Relaxed structures from a DFT study of one W atom on free-standing monolayer 1T-HfSe2 with one Se vacancy in the upper face

They can include metastable forms and reference structures, such as a clean host or a free molecule. Learned potentials proposed many of the starting structures, and made any amorphous part.

A slab (Hf16Se31W), relaxed in r2SCAN+rVV10:
48
Lattice="15.019 0 0 -7.5095 13.0068 0 0 0 17" pbc="T T F"
Se -5.52 11.858 6.642
Se -0.071 2.192 6.986
Se 3.814 2.238 6.966
Se 11.153 2.232 7.035
Se 7.479 8.585 6.966
Se 5.577 11.972 6.986
Se 7.525 2.199 7.08
Se -1.94 5.449 7.122
Se 1.853 5.443 7.107
Se 5.582 5.449 7.109
Se 9.367 5.391 7.08
Se -3.755 8.702 7.094
Se -0.024 8.685 7.137
Se 3.722 8.68 7.107
Se -1.904 11.907 7.093
Se 1.82 11.962 7.121
Hf 1.853 0.932 8.291
Hf 7.629 10.936 8.291
Hf 12.984 1.175 8.417
Hf 5.581 1.114 8.51
Hf 9.336 7.616 8.512
Hf -0.015 4.335 8.61
Hf 3.749 10.851 8.61
Hf 9.309 1.074 8.707
Hf 3.715 4.323 8.656
Hf 7.466 4.36 8.667
Hf 11.232 4.406 8.708
Hf -1.937 7.64 8.676
Hf 1.832 7.613 8.703
Hf 5.624 7.627 8.656
Hf -3.935 10.944 8.67
Hf -0.077 10.863 8.675
Se 11.336 0.048 10.148
Se 1.79 3.052 10.068
Se 13.136 3.166 10.148
Se 5.762 9.931 10.067
Se 7.44 0.037 10.217
Se 3.722 0.144 10.188
Se 5.596 3.237 10.186
Se 9.342 3.278 10.224
Se -0.034 6.481 10.208
Se 3.75 6.506 10.206
Se 7.504 6.542 10.187
Se 11.197 6.546 10.218
Se 9.246 9.712 10.188
Se -1.989 9.82 10.215
Se 1.88 9.796 10.207
W -6.048 12.164 10.358

A slab (Hf16Se31W), relaxed in r2SCAN+rVV10:
48
Lattice="15.019 0 0 -7.5095 13.0068 0 0 0 17" pbc="T T F"
W -0.002 0.011 6.766
Se -0.01 2.433 6.774
Se -5.413 11.8 6.841
Se 5.405 11.808 6.82
Se 3.826 2.216 6.949
Se 7.505 8.578 6.929
Se 11.189 2.213 6.966
Se 7.51 2.174 7.076
Se -1.892 5.448 7.08
Se 5.639 5.412 7.077
Se 9.379 5.412 7.076
Se 1.886 5.45 7.074
Se -3.73 8.649 7.062
Se -0.005 8.68 7.099
Se 3.728 8.651 7.066
Se -1.847 11.916 7.071
Se 1.847 11.918 7.08
Hf 2.001 1.137 8.382
Hf 13.024 1.141 8.396
Hf 7.518 10.693 8.357
Hf 5.661 1.073 8.634
Hf 9.353 1.078 8.639
Hf -0.01 4.427 8.649
Hf 3.764 4.357 8.631
Hf 11.25 4.36 8.638
Hf -1.891 7.604 8.646
Hf 1.888 7.594 8.641
Hf 5.611 7.568 8.626
Hf 9.41 7.565 8.627
Hf 7.503 4.34 8.679
Hf -3.701 10.82 8.656
Hf -0.01 10.839 8.658
Hf 3.683 10.823 8.656
Se 3.649 0.021 10.118
Se 11.37 0.019 10.122
Se 1.835 3.14 10.077
Se 13.182 3.146 10.097
Se 5.714 9.836 10.075
Se 9.307 9.831 10.091
Se 7.505 0.009 10.226
Se 5.611 3.241 10.193
Se 9.403 3.241 10.193
Se -0.001 6.497 10.226
Se 3.762 6.501 10.218
Se 7.508 6.524 10.19
Se 11.252 6.503 10.221
Se -1.882 9.755 10.234
Se 1.881 9.756 10.232

A slab (Hf16Se31W, net moment 2 μB), relaxed in r2SCAN+rVV10:
48
Lattice="15.019 0 0 -7.5095 13.0068 0 0 0 17" pbc="T T F"
Se -5.672 11.403 6.571
Se 4.021 2.503 6.831
Se -0.105 2.23 6.992
Se 5.607 11.758 6.983
Se 11.11 2.251 7.095
Se 1.847 11.933 7.141
Se -1.924 11.959 7.088
Hf 2.099 0.833 7.248
Se 7.521 2.253 7.16
Se 1.941 5.439 7.195
Se -3.762 8.506 7.157
Se -0.008 8.618 7.207
Se 3.76 8.621 7.229
Se -1.864 5.385 7.255
Se 9.431 5.381 7.306
Se 5.714 5.5 7.304
Se 7.533 8.679 7.297
Hf 13.003 0.904 8.367
Hf 5.617 1.213 8.538
Hf -3.789 10.718 8.507
Hf 9.367 1.059 8.727
Hf 0.124 4.287 8.741
Hf 3.756 10.79 8.712
Hf -0.046 10.856 8.65
Hf 7.654 11.339 8.673
Hf 11.286 4.27 8.812
Hf 3.729 4.419 8.806
Hf -1.849 7.492 8.815
Hf 1.866 7.621 8.808
Hf 9.356 7.61 8.799
Hf 5.71 7.676 8.84
Hf 7.508 4.386 8.86
W 0.585 1.331 9.369
Se 3 0.163 9.6
Se 7.361 0.025 10.19
Se 11.28 -0.001 10.186
Se -1.581 2.845 10.179
Se -1.976 9.841 10.192
Se -5.629 9.897 10.199
Se 5.752 9.984 10.209
Se 5.61 3.142 10.289
Se 1.838 9.812 10.278
Se 9.433 3.195 10.36
Se 1.945 3.348 10.405
Se 11.293 6.446 10.367
Se 0.014 6.477 10.351
Se 3.772 6.549 10.359
Se 7.524 6.516 10.429

A slab (Hf16Se31W), relaxed in r2SCAN+rVV10:
48
Lattice="15.019 0 0 -7.5095 13.0068 0 0 0 17" pbc="T T F"
Se 3.987 2.328 6.794
Se 11.03 2.327 6.795
Se -5.568 11.754 6.789
Se 5.565 11.754 6.79
Se -1.856 11.923 6.936
Se 1.853 11.923 6.937
Se 7.508 2.258 6.966
Se -3.746 8.597 7.028
Se -0.001 8.601 7.033
Se 3.743 8.597 7.028
Se -0.002 2.096 7.141
Se -1.843 5.393 7.055
Se 1.84 5.393 7.055
Se 5.653 5.498 7.074
Se 9.364 5.497 7.074
Se 7.508 8.783 7.116
Hf 2.189 0.952 8.094
Hf 12.827 0.952 8.096
Hf 5.7 1.111 8.489
Hf 9.316 1.109 8.489
Hf -3.71 10.803 8.494
Hf -0.002 10.802 8.472
Hf 3.708 10.802 8.494
Hf 3.762 4.316 8.551
Hf 11.254 4.315 8.551
Hf 7.509 4.417 8.621
Hf -1.903 7.552 8.623
Hf 1.899 7.553 8.623
Hf 5.672 7.678 8.631
Hf 9.345 7.678 8.631
Hf 7.509 11.233 8.596
Hf -0.001 4.357 8.689
W -0.001 1.163 9.603
Se 3.755 0.009 9.973
Se 11.26 0.009 9.973
Se 1.893 3.033 10.023
Se 13.124 3.033 10.023
Se 5.622 3.225 10.113
Se 9.394 3.226 10.113
Se -1.865 9.777 10.093
Se 1.861 9.777 10.094
Se -5.658 9.931 10.091
Se 5.656 9.931 10.091
Se -0.002 13.002 10.056
Se -0.001 6.479 10.211
Se 3.763 6.486 10.154
Se 7.508 6.539 10.208
Se 11.253 6.486 10.155

A slab (Hf16Se31W), relaxed in r2SCAN+rVV10:
48
Lattice="15.019 0 0 -7.5095 13.0068 0 0 0 17" pbc="T T F"
W 0.006 0.001 6.766
Se 0.008 2.426 6.806
Se -5.402 11.8 6.783
Se 5.414 11.797 6.848
Se 11.184 2.217 6.934
Se 7.511 8.583 6.944
Se 3.825 2.21 6.969
Se 7.504 2.177 7.077
Se 1.886 5.448 7.082
Se 5.635 5.415 7.077
Se 9.374 5.416 7.079
Se -1.886 5.452 7.068
Se -3.735 8.649 7.072
Se 3.729 8.649 7.069
Se 0.005 8.674 7.098
Se -1.849 11.921 7.082
Se 1.843 11.914 7.065
Hf 13.009 1.149 8.363
Hf 1.981 1.151 8.4
Hf 7.493 10.701 8.375
Hf 5.658 1.081 8.637
Hf 9.353 1.074 8.632
Hf 3.762 4.366 8.638
Hf 11.252 4.362 8.627
Hf -1.884 7.581 8.64
Hf 5.604 7.567 8.635
Hf 9.398 7.566 8.63
Hf 0.014 10.842 8.649
Hf 7.51 4.338 8.681
Hf 0.013 4.411 8.655
Hf 1.881 7.598 8.654
Hf -3.681 10.807 8.651
Hf 3.704 10.807 8.657
Se 3.64 0.018 10.106
Se 11.368 0.03 10.1
Se 1.835 3.15 10.117
Se 13.17 3.141 10.076
Se 5.703 9.836 10.113
Se 9.306 9.844 10.077
Se 7.509 0.01 10.223
Se 5.61 3.242 10.193
Se 9.403 3.243 10.193
Se -0.004 6.499 10.23
Se 3.759 6.502 10.225
Se 7.508 6.527 10.194
Se 11.254 6.5 10.218
Se -1.886 9.759 10.228
Se 1.877 9.759 10.234

A slab (Hf16Se31W, net moment 2 μB), relaxed in r2SCAN+rVV10:
48
Lattice="15.019 0 0 -7.5095 13.0068 0 0 0 17" pbc="T T F"
Se -0.002 2.337 6.643
Se 3.845 2.226 6.972
Se 11.17 2.226 6.972
Se 7.507 8.579 7.037
Se -5.647 11.89 6.983
Se 5.642 11.89 6.983
Se 7.507 2.151 7.116
Se -1.855 5.444 7.101
Se 1.85 5.444 7.101
Se 5.662 5.456 7.088
Se 9.352 5.456 7.088
Se -3.763 8.641 7.126
Se 3.758 8.642 7.127
Se -0.003 8.682 7.145
Se -1.869 11.93 7.112
Se 1.865 11.931 7.113
Hf 1.732 1.177 8.291
Hf 13.284 1.177 8.291
Hf 7.507 10.7 8.412
Hf 3.75 4.318 8.522
Hf 11.263 4.317 8.523
Hf -3.766 10.864 8.611
Hf 3.761 10.863 8.613
Hf 5.595 1.097 8.662
Hf 9.419 1.096 8.663
Hf -0.002 4.166 8.674
Hf 7.507 4.32 8.673
Hf -1.861 7.551 8.683
Hf 1.856 7.552 8.683
Hf 5.586 7.561 8.713
Hf 9.429 7.562 8.712
Hf -0.003 10.834 8.71
Se 3.532 0.064 10.069
Se 11.484 0.066 10.07
Se 5.711 9.838 10.148
Se 9.304 9.837 10.147
Se 7.507 0.034 10.213
Se 1.977 3.189 10.194
Se 13.037 3.191 10.195
Se 5.6 3.266 10.194
Se 9.413 3.266 10.195
Se -0.003 6.413 10.222
Se 3.75 6.464 10.224
Se 7.507 6.492 10.231
Se 11.264 6.464 10.224
Se -1.919 9.777 10.212
Se 1.914 9.777 10.213
W -0.003 1.716 10.357
